Relaxed crystal structures

Sr2FeTi2N5 (Immm), relaxed in r2SCAN:
{"group": "Immm", "cell": {"a": 3.712, "b": 3.957, "c": 17.972}, "sites": [["Fe", "2a", 0, 0, 0], ["N", "2b", 0.5, 0, 0], ["N", "4i", 0, 0, 0.1104], ["Ti", "4i", 0, 0, 0.212], ["Sr", "4i", 0, 0, 0.3997], ["N", "4j", 0.5, 0, 0.2608]]}

Sr2Ti2RuN5 (Immm), relaxed in r2SCAN:
{"group": "Immm", "cell": {"a": 3.742, "b": 3.97, "c": 18.447}, "sites": [["Ru", "2a", 0, 0, 0], ["N", "2b", 0.5, 0, 0], ["N", "4i", 0, 0, 0.1149], ["Ti", "4i", 0, 0, 0.2136], ["Sr", "4i", 0, 0, 0.3973], ["N", "4j", 0.5, 0, 0.2592]]}

Na2NiTi6N9 (C2/m), relaxed in r2SCAN:
{"group": "C2/m", "cell": {"a": 48.255, "b": 3.026, "c": 5.246, "beta": 92.02}, "sites": [["Na", "4i", 0.0832, 0, 0.027], ["Na", "4i", 0.4168, 0, 0.4729], ["Ni", "4i", 0.25, 0, 0.6805], ["Ti", "4i", 0.0274, 0, 0.3425], ["Ti", "4i", 0.1389, 0, 0.7119], ["Ti", "4i", 0.1943, 0, 0.4012], ["Ti", "4i", 0.3067, 0, 0.0995], ["Ti", "4i", 0.3611, 0, 0.787], ["Ti", "4i", 0.4725, 0, 0.1575], ["N", "2a", 0, 0, 0], ["N", "2d", 0, 0.5, 0.5], ["N", "4i", 0.0468, 0, 0.6819], ["N", "4i", 0.1195, 0, 0.3716], ["N", "4i", 0.1664, 0, 0.053], ["N", "4i", 0.2126, 0, 0.7396], ["N", "4i", 0.2874, 0, 0.7652], ["N", "4i", 0.3337, 0, 0.4461], ["N", "4i", 0.3805, 0, 0.1277], ["N", "4i", 0.4532, 0, 0.8181]]}

Mg3NiTi5N9 (C2/m), relaxed in r2SCAN:
{"group": "C2/m", "cell": {"a": 46.004, "b": 3.02, "c": 5.247, "beta": 91.99}, "sites": [["Mg", "4i", 0.0825, 0, 0.0223], ["Mg", "4i", 0.416, 0, 0.4682], ["Ni", "4i", 0.25, 0, 0.6745], ["Ti", "4i", 0.0283, 0, 0.3438], ["Mg", "4i", 0.1356, 0, 0.7043], ["Ti", "4i", 0.1898, 0, 0.4028], ["Ti", "4i", 0.3093, 0, 0.098], ["Ti", "4i", 0.3673, 0, 0.8099], ["Ti", "4i", 0.4731, 0, 0.1582], ["N", "2a", 0, 0, 0], ["N", "2d", 0, 0.5, 0.5], ["N", "4i", 0.0509, 0, 0.6808], ["N", "4i", 0.1101, 0, 0.3558], ["N", "4i", 0.1626, 0, 0.0585], ["N", "4i", 0.2116, 0, 0.7418], ["N", "4i", 0.2881, 0, 0.7703], ["N", "4i", 0.3356, 0, 0.4554], ["N", "4i", 0.3907, 0, 0.1189], ["N", "4i", 0.4494, 0, 0.8165]]}
